Relaxed crystal structures

Sc3Rh5B2 (P4/mbm), relaxed in PBE:
{"group": "P4/mbm", "cell": {"a": 9.49, "c": 3.113}, "sites": [["Sc", "2a", 0, 0, 0], ["Sc", "4g", 0.1747, 0.6747, 0], ["Rh", "2c", 0, 0.5, 0.5], ["Rh", "8j", 0.0715, 0.2231, 0.5], ["B", "4g", 0.3773, 0.8773, 0]]}

ScTa2B6 (P6/mmm), relaxed in PBE:
{"group": "P6/mmm", "cell": {"a": 3.102, "c": 10.154}, "sites": [["Sc", "1a", 0, 0, 0], ["Ta", "2e", 0, 0, 0.3393], ["B", "4h", "1/3", "2/3", 0.1721], ["B", "2d", "1/3", "2/3", 0.5]]}

ScV2B6 (P6/mmm), relaxed in PBE:
{"group": "P6/mmm", "cell": {"a": 3.028, "c": 9.608}, "sites": [["Sc", "1a", 0, 0, 0], ["V", "2e", 0, 0, 0.3456], ["B", "4h", "1/3", "2/3", 0.185], ["B", "2d", "1/3", "2/3", 0.5]]}

ScW2B6 (R-3m), relaxed in PBE:
{"group": "R-3m", "cell": {"a": 5.289, "c": 10.088}, "sites": [["Sc", "3a", 0, 0, 0], ["W", "6c", 0, 0, 0.32], ["B", "18g", 0.3286, 0, 0.5]]}
